Relaxed structures: Pm-3m TlBr(110) on Fd-3m Si(100)

4 cells of TlBr(110) on 6 of Si(100), with [1-10] along [001]; the film is strained by +3.1% and −2.8% in the plane and +0.5% along its normal. The learned potential PET-MAD placed the film on the substrate, for up to three pairs of terminations. DFT then relaxed up to 6 Å on each side of the interface, with the rest of the substrate held and the rest of the film rigid, and the same atoms of each slab alone.

The interface (28 Br, 12 H, 102 Si and 28 Tl atoms), relaxed in r2SCAN+rVV10:
170
Lattice="3.8403 3.8403 0 -11.5209 11.5209 0 0 0 56" pbc="T T F"
H -1.918 5.5 6.624
H 1.923 5.5 6.624
H -5.758 9.34 6.624
H -1.918 9.34 6.624
H -9.598 13.18 6.624
H -5.758 13.18 6.624
H -1.926 3.691 7.774
H 1.915 3.691 7.774
H -5.766 7.531 7.774
H -1.926 7.531 7.774
H -9.606 11.371 7.774
H -5.766 11.371 7.774
Si -1.92 2.223 7.998
Si 1.92 2.223 7.998
Si -5.761 6.063 7.998
Si -1.92 6.063 7.998
Si -9.601 9.904 7.998
Si -5.761 9.904 7.998
Si -0.001 1.895 9.289
Si -3.842 5.736 9.289
Si -0.001 5.736 9.289
Si -7.682 9.576 9.289
Si -3.842 9.576 9.289
Si -7.682 13.416 9.289
Si 0 3.818 10.645
Si -3.84 7.658 10.645
Si 0 7.658 10.645
Si -7.68 11.498 10.645
Si -3.84 11.498 10.645
Si -7.68 15.339 10.645
Si -1.92 3.842 12.002
Si 1.92 3.842 12.002
Si -5.761 7.683 12.002
Si -1.92 7.683 12.002
Si -9.601 11.523 12.002
Si -5.761 11.523 12.002
Si -1.92 1.92 13.356
Si 1.92 1.92 13.356
Si -5.76 5.76 13.356
Si -1.92 5.76 13.356
Si -9.601 9.601 13.356
Si -5.76 9.601 13.356
Si 0 1.92 14.714
Si -3.84 5.76 14.714
Si 0 5.76 14.714
Si -7.681 9.601 14.714
Si -3.84 9.601 14.714
Si -7.681 13.441 14.714
Si 0 0 16.072
Si -3.84 3.84 16.072
Si 0 3.84 16.072
Si -7.681 7.681 16.072
Si -3.84 7.681 16.072
Si -7.681 11.521 16.072
Si -1.92 3.84 17.429
Si 1.92 3.84 17.429
Si -5.76 7.681 17.429
Si -1.92 7.681 17.429
Si -9.601 11.521 17.429
Si -5.76 11.521 17.429
Si -1.92 1.92 18.787
Si 1.92 1.92 18.787
Si -5.76 5.76 18.787
Si -1.92 5.76 18.787
Si -9.601 9.601 18.787
Si -5.76 9.601 18.787
Si 0 1.92 20.145
Si -3.84 5.76 20.145
Si 0 5.76 20.145
Si -7.681 9.601 20.145
Si -3.84 9.601 20.145
Si -7.681 13.441 20.145
Si 0 0 21.503
Si -3.84 3.84 21.503
Si 0 3.84 21.503
Si -7.681 7.681 21.503
Si -3.84 7.681 21.503
Si -7.681 11.521 21.503
Si -1.92 3.84 22.86
Si 1.92 3.84 22.86
Si -5.76 7.681 22.86
Si -1.92 7.681 22.86
Si -9.601 11.521 22.86
Si -5.76 11.521 22.86
Si -1.92 1.92 24.218
Si 1.92 1.92 24.218
Si -5.76 5.76 24.218
Si -1.92 5.76 24.218
Si -9.601 9.601 24.218
Si -5.76 9.601 24.218
Si -0.004 1.921 25.507
Si -3.845 5.75 25.514
Si -0.001 5.753 25.619
Si -7.672 9.601 25.555
Si -3.842 9.619 25.646
Si -7.678 13.425 25.637
Si -0.03 0.077 26.904
Si -0.03 3.756 26.92
Si -3.844 3.904 26.923
Si -3.86 7.595 26.914
Si -7.683 7.771 27.008
Si -7.66 11.443 26.997
Si 1.894 3.795 28.274
Si -1.93 3.886 28.313
Si -1.933 7.602 28.254
Si -9.64 11.577 28.276
Si -5.72 7.742 28.354
Si -5.735 11.481 28.451
Si 1.121 5.75 29.371
Si -2.603 9.568 29.374
Si -6.639 13.515 29.434
Si -1.293 5.762 29.63
Si -9.049 13.444 29.603
Si -5.049 9.565 29.759
Br -5.154 5.354 31.386
Br 1.924 5.638 31.612
Br -10.113 10.328 31.737
Tl -6.784 10.868 32.009
Tl 1.389 2.005 32.293
Tl -2.022 5.077 32.333
Tl -4.353 8.366 32.499
Br -7.527 7.834 32.614
Br 0.29 4.173 35.105
Tl -8.848 9.367 35.143
Br -8.316 12.764 35.066
Tl -0.167 0.787 35.206
Tl -6.015 6.537 35.229
Br -2.531 7.051 35.192
Tl -3.065 3.646 35.258
Br -5.518 9.879 35.269
Br -1.619 2.216 37.944
Tl 1.741 2.696 37.944
Br -4.499 5.096 37.944
Tl -1.139 5.576 37.944
Br -7.379 7.976 37.944
Tl -4.019 8.456 37.944
Br -10.26 10.857 37.944
Tl -6.899 11.337 37.944
Tl -0.179 0.776 40.754
Tl -3.059 3.656 40.754
Br 0.301 4.136 40.754
Tl -5.939 6.536 40.754
Br -2.579 7.016 40.754
Tl -8.819 9.416 40.754
Br -5.459 9.896 40.754
Br -8.339 12.777 40.754
Br -1.619 2.216 43.564
Tl 1.741 2.696 43.564
Br -4.499 5.096 43.564
Tl -1.139 5.576 43.564
Br -7.379 7.976 43.564
Tl -4.019 8.456 43.564
Br -10.26 10.857 43.564
Tl -6.899 11.337 43.564
Tl -0.174 0.78 46.414
Tl -3.054 3.661 46.414
Br 0.302 4.144 46.423
Tl -5.935 6.541 46.414
Br -2.578 7.024 46.423
Tl -8.815 9.421 46.414
Br -5.458 9.904 46.423
Br -8.338 12.785 46.423
Br -1.631 2.219 49.221
Tl 1.736 2.692 49.22
Br -4.511 5.099 49.221
Tl -1.145 5.572 49.22
Br -7.391 7.979 49.221
Tl -4.025 8.453 49.22
Br -10.271 10.859 49.221
Tl -6.905 11.333 49.22

The strained slab of Pm-3m TlBr(110) alone (28 Br and 28 Tl atoms), relaxed in r2SCAN+rVV10:
56
Lattice="3.8403 3.8403 0 -11.5209 11.5209 0 0 0 30.24" pbc="T T F"
Br -1.654 2.221 6.717
Br -4.534 5.098 6.718
Br -7.417 7.982 6.717
Br -10.296 10.864 6.715
Tl 1.697 2.715 6.785
Tl -1.184 5.588 6.787
Tl -4.059 8.477 6.779
Tl -6.945 11.355 6.787
Tl -0.186 0.756 9.453
Tl -3.066 3.635 9.454
Br 0.285 4.124 9.456
Tl -5.943 6.519 9.455
Br -2.594 7.006 9.456
Tl -8.827 9.398 9.453
Br -5.475 9.886 9.456
Br -8.357 12.767 9.456
Br -1.63 2.205 12.32
Tl 1.73 2.685 12.32
Br -4.511 5.085 12.32
Tl -1.15 5.565 12.32
Br -7.391 7.965 12.32
Tl -4.031 8.445 12.32
Br -10.271 10.846 12.32
Tl -6.911 11.326 12.32
Tl -0.19 0.765 15.13
Tl -3.071 3.645 15.13
Br 0.29 4.125 15.13
Tl -5.951 6.525 15.13
Br -2.591 7.005 15.13
Tl -8.831 9.405 15.13
Br -5.471 9.886 15.13
Br -8.351 12.766 15.13
Br -1.63 2.205 17.94
Tl 1.73 2.685 17.94
Br -4.511 5.085 17.94
Tl -1.15 5.565 17.94
Br -7.391 7.965 17.94
Tl -4.031 8.445 17.94
Br -10.271 10.846 17.94
Tl -6.911 11.326 17.94
Tl -0.185 0.77 20.79
Tl -3.066 3.65 20.79
Br 0.291 4.133 20.799
Tl -5.946 6.53 20.79
Br -2.589 7.013 20.799
Tl -8.826 9.41 20.79
Br -5.47 9.893 20.799
Br -8.35 12.774 20.799
Br -1.642 2.208 23.597
Tl 1.724 2.681 23.596
Br -4.522 5.088 23.597
Tl -1.156 5.561 23.596
Br -7.403 7.968 23.597
Tl -4.036 8.442 23.596
Br -10.283 10.848 23.597
Tl -6.916 11.322 23.596
